Relaxed surfaces of NiSnP (Pbca)

Miller indices refer to the conventional cell with roughly a = 6.0 Å, b = 6.0 Å, c = 11.1 Å. A slab's termination, or an adsorbate's site, needn't be the most stable one. Unless it was free, the lattice is the bulk crystal's, which may come from another functional.

A (001) slab (8 Ni, 8 P and 8 Sn atoms), relaxed in r2SCAN:
24
Lattice="6.0382 0 0 0 6.0907 0 0 0 23.5265" pbc="T T F"
Sn 0.827 0.008 7.373
Sn 2.192 3.053 7.373
Ni 3.158 0.813 8.029
Ni 5.899 3.858 8.029
P 5.135 1.792 8.052
P 3.923 4.837 8.052
P 2.108 1.295 9.881
P 0.911 4.34 9.881
Ni 0.105 2.242 10.051
Ni 2.914 5.288 10.051
Sn 3.795 2.985 10.937
Sn 5.262 6.03 10.937
Sn 0.776 2.985 12.59
Sn 2.243 6.03 12.59
Ni 3.124 2.242 13.475
Ni 5.933 5.288 13.475
P 5.128 1.295 13.646
P 3.93 4.34 13.646
Ni 0.139 0.813 15.497
P 2.116 1.792 15.475
Ni 2.88 3.858 15.497
P 0.904 4.837 15.475
Sn 3.846 0.008 16.153
Sn 5.211 3.053 16.153

A (100) slab (16 Ni, 16 P and 16 Sn atoms), relaxed in r2SCAN:
48
Lattice="6.0907 0 0 0 10.9006 0 0 0 25.1067" pbc="T T F"
P 1.728 4.682 7.117
P 1.317 10.133 7.117
Sn 2.822 2.053 7.435
Sn 0.223 7.503 7.435
Ni 3.655 4.386 8.096
Ni 5.481 9.836 8.096
Ni 0.712 0.989 8.288
Ni 2.334 6.439 8.288
Sn 6.033 3.514 8.688
Sn 3.103 8.964 8.688
P 4.688 0.818 8.84
P 4.448 6.268 8.84
P 1.708 0.754 10.207
P 1.337 6.205 10.207
Sn 2.924 3.506 10.376
Sn 0.121 8.956 10.376
Ni 3.768 1.065 10.925
Ni 5.368 6.515 10.925
Ni 0.621 4.367 11.185
Ni 2.424 9.817 11.185
Sn 6.073 1.895 11.771
Sn 3.063 7.345 11.771
P 4.637 4.672 11.906
P 4.499 10.122 11.906
P 1.592 4.672 13.2
P 1.453 10.122 13.2
Sn 3.028 1.895 13.336
Sn 0.017 7.345 13.336
Ni 3.667 4.367 13.922
Ni 5.469 9.817 13.922
Ni 0.723 1.065 14.181
Ni 2.323 6.515 14.181
Sn 5.97 3.506 14.731
Sn 3.166 8.956 14.731
P 4.753 0.754 14.9
P 4.383 6.205 14.9
P 1.642 0.818 16.266
P 1.403 6.268 16.266
Sn 2.988 3.514 16.419
Sn 0.057 8.964 16.419
Ni 3.757 0.989 16.819
Ni 5.379 6.439 16.819
Ni 0.609 4.386 17.011
Ni 2.436 9.836 17.011
Sn 5.868 2.053 17.672
Sn 3.268 7.503 17.672
P 4.774 4.682 17.99
P 4.362 10.133 17.99
